Relaxed structures from a DFT study of AlCl3 adsorbed on hydroxylated anatase TiO2(001), with 4.7 terminal OH per nm²

They can include metastable forms and reference structures, such as a clean host or a free molecule. Learned potentials proposed many of the starting structures, and made any amorphous part.

A slab (AlCl3H12O78Ti36), relaxed in r2SCAN+rVV10 with the first 63 atoms held:
130
Lattice="11.3252 0 0 0 11.3252 0 0 0 33" pbc="T T F"
H 8.209 0.358 5
H 1.219 0.565 5.51
H 5.074 3.08 5.616
O 7.602 0.597 5.709
H 11.316 2.146 5.725
O 0.296 0.587 5.818
O 3.492 0.589 5.821
H 3.692 1.567 5.768
H 7.426 2.144 5.76
O 11.254 3.138 5.788
O 4.137 3.077 5.883
O 7.269 3.125 5.881
O 0.017 5.879 6.621
O 3.733 5.895 6.627
O 7.56 5.909 6.598
O 11.28 9.149 6.622
O 3.805 9.166 6.598
O 7.571 9.197 6.658
Ti 11.31 4.165 7.205
Ti 3.755 10.856 7.22
Ti 7.536 10.867 7.233
Ti 3.772 4.221 7.28
Ti 7.527 4.213 7.252
Ti 11.322 10.812 7.269
Ti -0.001 7.499 7.414
Ti 3.772 7.538 7.405
Ti 7.549 7.511 7.417
O 9.453 11.131 7.65
O 5.666 11.151 7.643
O 1.909 3.917 7.657
O 9.411 4.004 7.693
O 5.644 4.198 7.778
O 5.663 7.532 7.775
O 9.434 7.519 7.785
O 1.884 7.566 7.78
O 1.871 10.9 7.752
O 3.765 3.738 9.233
O 7.541 3.722 9.218
O 11.323 3.737 9.187
O 7.551 11.246 9.197
O 11.315 11.25 9.237
O 3.781 11.277 9.204
O 3.774 7.502 9.328
O 7.546 7.479 9.333
O 11.324 7.494 9.337
Ti 1.874 3.714 9.639
Ti 9.431 3.734 9.633
Ti 5.655 11.305 9.639
Ti 9.438 11.298 9.65
Ti 5.659 3.75 9.663
Ti 1.887 7.501 9.727
Ti 5.658 7.518 9.728
Ti 9.437 7.51 9.728
Ti 1.89 11.271 9.658
O 1.877 1.839 10.058
O 5.665 1.846 10.059
O 9.434 1.844 10.06
O 1.883 5.615 10.093
O 5.657 5.631 10.125
O 9.435 5.617 10.103
O 1.894 9.389 10.119
O 5.66 9.404 10.093
O 9.427 9.398 10.096
O 1.87 11.284 11.65
O 5.673 11.294 11.629
O 9.432 11.293 11.637
O 1.883 3.714 11.671
O 5.654 3.722 11.691
O 9.432 3.72 11.679
O 1.886 7.503 11.685
O 5.657 7.524 11.685
O 9.432 7.512 11.681
Ti 1.873 9.404 12.038
Ti 5.669 9.418 12.028
Ti 9.432 9.414 12.031
Ti 1.86 1.849 12.094
Ti 5.68 1.854 12.095
Ti 9.433 1.864 12.101
Ti 1.871 5.596 12.11
Ti 5.669 5.608 12.118
Ti 9.433 5.603 12.121
O 3.771 9.396 12.429
O 7.547 9.376 12.432
O 11.319 9.367 12.435
O 3.77 1.78 12.514
O 7.551 1.809 12.535
O 11.314 1.807 12.534
O 3.77 5.601 12.542
O 11.323 5.585 12.546
O 7.542 5.592 12.55
O 1.893 5.917 14.039
O 5.646 5.935 14.047
O 9.433 5.94 14.033
O 1.887 9.45 13.992
O 5.655 9.464 13.982
O 9.433 9.47 13.984
O 1.888 1.703 14.058
O 5.652 1.696 14.059
O 9.434 1.723 14.088
Ti 3.772 9.427 14.327
Ti 7.548 9.411 14.354
Ti 11.318 9.405 14.356
Ti 3.769 1.435 14.451
Ti 7.555 1.441 14.54
Ti 11.312 1.439 14.54
Ti 3.769 6.106 14.478
Ti 7.55 6.082 14.529
Ti 11.317 6.075 14.527
O 0 7.798 15.142
O 3.771 7.776 15.104
O 7.54 7.805 15.143
O 0.01 11.098 15.108
O 3.766 11.116 15.072
O 7.535 11.1 15.111
H 3.765 3.523 15.936
O 3.767 4.952 15.909
O 7.541 5.014 15.902
O 11.322 5.008 15.9
O 3.77 2.487 16.033
O 0.055 2.448 16.062
O 7.484 2.453 16.06
H 0.001 4.022 16.067
H 7.538 4.029 16.068
H 0.533 2.065 16.825
H 7.012 2.065 16.823
H 3.798 5.166 16.857
Al 3.78 1.981 17.771
Cl 5.553 0.824 18.042
Cl 1.991 0.858 18.071
Cl 3.813 3.825 18.835

A slab (AlCl3H12O78Ti36), relaxed in r2SCAN+rVV10 with the first 63 atoms held:
130
Lattice="11.3252 0 0 0 11.3252 0 0 0 33" pbc="T T F"
H 8.209 0.358 5
H 1.219 0.565 5.51
H 5.074 3.08 5.616
O 7.602 0.597 5.709
H 11.316 2.146 5.725
O 0.296 0.587 5.818
O 3.492 0.589 5.821
H 3.692 1.567 5.768
H 7.426 2.144 5.76
O 11.254 3.138 5.788
O 4.137 3.077 5.883
O 7.269 3.125 5.881
O 0.017 5.879 6.621
O 3.733 5.895 6.627
O 7.56 5.909 6.598
O 11.28 9.149 6.622
O 3.805 9.166 6.598
O 7.571 9.197 6.658
Ti 11.31 4.165 7.205
Ti 3.755 10.856 7.22
Ti 7.536 10.867 7.233
Ti 3.772 4.221 7.28
Ti 7.527 4.213 7.252
Ti 11.322 10.812 7.269
Ti -0.001 7.499 7.414
Ti 3.772 7.538 7.405
Ti 7.549 7.511 7.417
O 9.453 11.131 7.65
O 5.666 11.151 7.643
O 1.909 3.917 7.657
O 9.411 4.004 7.693
O 5.644 4.198 7.778
O 5.663 7.532 7.775
O 9.434 7.519 7.785
O 1.884 7.566 7.78
O 1.871 10.9 7.752
O 3.765 3.738 9.233
O 7.541 3.722 9.218
O 11.323 3.737 9.187
O 7.551 11.246 9.197
O 11.315 11.25 9.237
O 3.781 11.277 9.204
O 3.774 7.502 9.328
O 7.546 7.479 9.333
O 11.324 7.494 9.337
Ti 1.874 3.714 9.639
Ti 9.431 3.734 9.633
Ti 5.655 11.305 9.639
Ti 9.438 11.298 9.65
Ti 5.659 3.75 9.663
Ti 1.887 7.501 9.727
Ti 5.658 7.518 9.728
Ti 9.437 7.51 9.728
Ti 1.89 11.271 9.658
O 1.877 1.839 10.058
O 5.665 1.846 10.059
O 9.434 1.844 10.06
O 1.883 5.615 10.093
O 5.657 5.631 10.125
O 9.435 5.617 10.103
O 1.894 9.389 10.119
O 5.66 9.404 10.093
O 9.427 9.398 10.096
O 1.87 11.284 11.65
O 5.674 11.294 11.629
O 9.432 11.293 11.637
O 1.884 3.714 11.671
O 5.654 3.722 11.691
O 9.433 3.72 11.679
O 1.886 7.502 11.685
O 5.657 7.524 11.685
O 9.433 7.512 11.681
Ti 1.873 9.404 12.038
Ti 5.669 9.418 12.028
Ti 9.433 9.414 12.031
Ti 1.861 1.849 12.094
Ti 5.681 1.854 12.095
Ti 9.434 1.864 12.101
Ti 1.872 5.596 12.11
Ti 5.67 5.609 12.118
Ti 9.433 5.603 12.121
O 3.772 9.396 12.429
O 7.547 9.376 12.432
O 11.319 9.367 12.435
O 3.771 1.78 12.514
O 7.552 1.809 12.535
O 11.315 1.807 12.534
O 3.771 5.601 12.542
O 11.324 5.586 12.546
O 7.542 5.592 12.55
O 1.894 5.916 14.04
O 5.647 5.936 14.046
O 9.434 5.94 14.034
O 1.888 9.449 13.992
O 5.655 9.464 13.982
O 9.433 9.47 13.985
O 1.889 1.703 14.059
O 5.653 1.697 14.059
O 9.434 1.722 14.088
Ti 3.772 9.426 14.327
Ti 7.548 9.411 14.354
Ti 11.318 9.405 14.356
Ti 3.77 1.435 14.452
Ti 7.556 1.441 14.54
Ti 11.313 1.439 14.541
Ti 3.77 6.106 14.478
Ti 7.55 6.082 14.529
Ti 11.317 6.074 14.527
O 0.001 7.797 15.142
O 3.771 7.776 15.104
O 7.541 7.805 15.143
O 0.01 11.097 15.107
O 3.767 11.116 15.072
O 7.536 11.1 15.11
H 3.768 3.522 15.937
O 3.772 4.951 15.909
O 7.54 5.013 15.902
O 11.322 5.005 15.899
O 3.771 2.487 16.034
O 0.057 2.446 16.063
O 7.487 2.453 16.06
H 0.002 4.021 16.067
H 7.538 4.028 16.068
H 0.535 2.062 16.826
H 7.014 2.065 16.823
H 3.804 5.166 16.856
Al 3.78 1.981 17.773
Cl 5.555 0.829 18.046
Cl 1.993 0.853 18.07
Cl 3.807 3.825 18.836

A slab (AlCl3H12O78Ti36), relaxed in r2SCAN+rVV10 with the first 63 atoms held:
130
Lattice="11.3252 0 0 0 11.3252 0 0 0 33" pbc="T T F"
H 8.209 0.358 5
H 1.219 0.565 5.51
H 5.074 3.08 5.616
O 7.602 0.597 5.709
H 11.316 2.146 5.725
O 0.296 0.587 5.818
O 3.492 0.589 5.821
H 3.692 1.567 5.768
H 7.426 2.144 5.76
O 11.254 3.138 5.788
O 4.137 3.077 5.883
O 7.269 3.125 5.881
O 0.017 5.879 6.621
O 3.733 5.895 6.627
O 7.56 5.909 6.598
O 11.28 9.149 6.622
O 3.805 9.166 6.598
O 7.571 9.197 6.658
Ti 11.31 4.165 7.205
Ti 3.755 10.856 7.22
Ti 7.536 10.867 7.233
Ti 3.772 4.221 7.28
Ti 7.527 4.213 7.252
Ti 11.322 10.812 7.269
Ti -0.001 7.499 7.414
Ti 3.772 7.538 7.405
Ti 7.549 7.511 7.417
O 9.453 11.131 7.65
O 5.666 11.151 7.643
O 1.909 3.917 7.657
O 9.411 4.004 7.693
O 5.644 4.198 7.778
O 5.663 7.532 7.775
O 9.434 7.519 7.785
O 1.884 7.566 7.78
O 1.871 10.9 7.752
O 3.765 3.738 9.233
O 7.541 3.722 9.218
O 11.323 3.737 9.187
O 7.551 11.246 9.197
O 11.315 11.25 9.237
O 3.781 11.277 9.204
O 3.774 7.502 9.328
O 7.546 7.479 9.333
O 11.324 7.494 9.337
Ti 1.874 3.714 9.639
Ti 9.431 3.734 9.633
Ti 5.655 11.305 9.639
Ti 9.438 11.298 9.65
Ti 5.659 3.75 9.663
Ti 1.887 7.501 9.727
Ti 5.658 7.518 9.728
Ti 9.437 7.51 9.728
Ti 1.89 11.271 9.658
O 1.877 1.839 10.058
O 5.665 1.846 10.059
O 9.434 1.844 10.06
O 1.883 5.615 10.093
O 5.657 5.631 10.125
O 9.435 5.617 10.103
O 1.894 9.389 10.119
O 5.66 9.404 10.093
O 9.427 9.398 10.096
O 1.868 11.285 11.643
O 5.636 11.303 11.629
O 9.45 11.294 11.637
O 1.88 3.72 11.676
O 5.67 3.731 11.692
O 9.421 3.726 11.673
O 1.896 7.503 11.687
O 5.639 7.521 11.695
O 9.451 7.504 11.688
Ti 1.879 9.404 12.036
Ti 5.629 9.428 12.016
Ti 9.453 9.414 12.016
Ti 1.866 1.841 12.103
Ti 5.647 1.859 12.106
Ti 9.423 1.861 12.104
Ti 1.896 5.594 12.112
Ti 5.656 5.612 12.123
Ti 9.458 5.592 12.114
O 0.001 9.39 12.427
O 3.757 9.431 12.428
O 7.542 9.411 12.358
O 3.76 1.819 12.538
O 7.541 1.784 12.518
O 11.298 1.822 12.533
O 0.011 5.626 12.547
O 3.789 5.632 12.545
O 7.552 5.657 12.549
O 1.849 1.585 14.038
O 1.879 9.416 14.004
O 9.427 9.397 13.959
O 5.653 9.453 13.954
O 5.663 1.744 14.076
O 9.413 1.747 14.096
O 5.663 5.726 14.122
O 9.442 5.714 14.076
O 1.917 5.856 14.059
Ti 7.54 9.379 14.231
Ti 3.767 9.431 14.349
Ti 11.317 9.384 14.349
Ti 3.75 1.43 14.526
Ti 11.314 1.409 14.529
Ti 7.542 1.486 14.517
Ti 7.587 5.918 14.509
Ti 0.018 6.039 14.546
Ti 3.773 6.072 14.54
O 7.497 7.67 14.841
H 6.35 3.764 14.944
O 7.558 11.099 14.926
O 7.307 3.845 15.101
O 3.835 7.76 15.1
O 11.293 7.758 15.124
O 3.795 11.05 15.145
O 11.243 11.054 15.112
O 3.655 2.478 15.91
O 0.035 2.455 16.009
H 3.574 3.463 16.038
H 0.179 4.035 16.046
O 0.107 5.025 15.957
O 3.741 5.04 16.041
O 7.492 1.857 16.438
H 10.746 2.405 16.774
H 4.384 5.067 16.775
Cl 8.15 5.846 16.89
Al 7.624 3.611 16.99
H 7.621 1.135 17.06
Cl 5.787 3.842 18.088
Cl 9.349 3.126 18.248

A slab (H12O78Ti36), relaxed in r2SCAN+rVV10 with the first 63 atoms held:
126
Lattice="11.3252 0 0 0 11.3252 0 0 0 29" pbc="T T F"
H 8.209 0.358 5
H 1.219 0.565 5.51
H 5.074 3.08 5.616
O 7.602 0.597 5.709
H 11.316 2.146 5.725
O 0.296 0.587 5.818
O 3.492 0.589 5.821
H 3.692 1.567 5.768
H 7.426 2.144 5.76
O 11.254 3.138 5.788
O 4.137 3.077 5.883
O 7.269 3.125 5.881
O 0.017 5.879 6.621
O 3.733 5.895 6.627
O 7.56 5.909 6.598
O 11.28 9.149 6.622
O 3.805 9.166 6.598
O 7.571 9.197 6.658
Ti 11.31 4.165 7.205
Ti 3.755 10.856 7.22
Ti 7.536 10.867 7.233
Ti 3.772 4.221 7.28
Ti 7.527 4.213 7.252
Ti 11.322 10.812 7.269
Ti -0.001 7.499 7.414
Ti 3.772 7.538 7.405
Ti 7.549 7.511 7.417
O 9.453 11.131 7.65
O 5.666 11.151 7.643
O 1.909 3.917 7.657
O 9.411 4.004 7.693
O 5.644 4.198 7.778
O 5.663 7.532 7.775
O 9.434 7.519 7.785
O 1.884 7.566 7.78
O 1.871 10.9 7.752
O 3.765 3.738 9.233
O 7.541 3.722 9.218
O 11.323 3.737 9.187
O 7.551 11.246 9.197
O 11.315 11.25 9.237
O 3.781 11.277 9.204
O 3.774 7.502 9.328
O 7.546 7.479 9.333
O 11.324 7.494 9.337
Ti 1.874 3.714 9.639
Ti 9.431 3.734 9.633
Ti 5.655 11.305 9.639
Ti 9.438 11.298 9.65
Ti 5.659 3.75 9.663
Ti 1.887 7.501 9.727
Ti 5.658 7.518 9.728
Ti 9.437 7.51 9.728
Ti 1.89 11.271 9.658
O 1.877 1.839 10.058
O 5.665 1.846 10.059
O 9.434 1.844 10.06
O 1.883 5.615 10.093
O 5.657 5.631 10.125
O 9.435 5.617 10.103
O 1.894 9.389 10.119
O 5.66 9.404 10.093
O 9.427 9.398 10.096
O 1.902 11.278 11.629
O 5.661 11.304 11.636
O 9.428 11.294 11.636
O 1.873 3.713 11.674
O 5.669 3.729 11.693
O 9.435 3.723 11.68
O 1.886 7.495 11.699
O 5.657 7.532 11.669
O 9.438 7.507 11.687
Ti 1.89 9.395 12.04
Ti 5.659 9.426 12.029
Ti 9.438 9.413 12.028
Ti 1.892 1.825 12.084
Ti 5.658 1.865 12.107
Ti 9.44 1.863 12.095
Ti 1.876 5.577 12.119
Ti 5.661 5.624 12.104
Ti 9.434 5.6 12.127
O 0 9.397 12.423
O 3.776 9.407 12.436
O 7.547 9.389 12.423
O 3.783 1.839 12.538
O 7.553 1.804 12.548
O 11.317 1.806 12.505
O 3.766 5.61 12.53
O 7.543 5.601 12.546
O 0 5.607 12.572
O 1.873 1.469 13.989
O 5.646 6.07 13.993
O 5.666 9.444 13.984
O 9.435 9.43 13.972
O 1.885 9.465 13.989
O 5.667 1.717 14.097
O 9.456 1.703 14.09
O 1.91 5.787 14.103
O 9.414 5.875 14.068
Ti 0 9.397 14.345
Ti 7.551 9.411 14.338
Ti 3.775 9.436 14.356
Ti 0 1.383 14.478
Ti 3.756 1.427 14.525
Ti 7.541 1.438 14.514
Ti 3.77 6.108 14.48
Ti 7.531 6.103 14.51
Ti 11.311 6.052 14.553
O 0.013 7.77 15.126
O 3.736 7.786 15.122
O 7.565 7.806 15.148
O 7.576 11.099 15.101
O 11.281 11.05 15.135
O 3.805 11.067 15.161
O 0.309 2.489 15.921
O 3.493 2.492 15.918
O 4.127 4.978 15.893
O 7.284 5.031 15.896
O 7.604 2.497 16.035
H 3.694 3.471 15.98
H 7.437 4.048 16.006
H 11.319 4.049 16.039
O 11.256 5.04 15.984
H 1.236 2.473 16.22
H 5.062 4.987 16.165
H 8.175 2.238 16.766
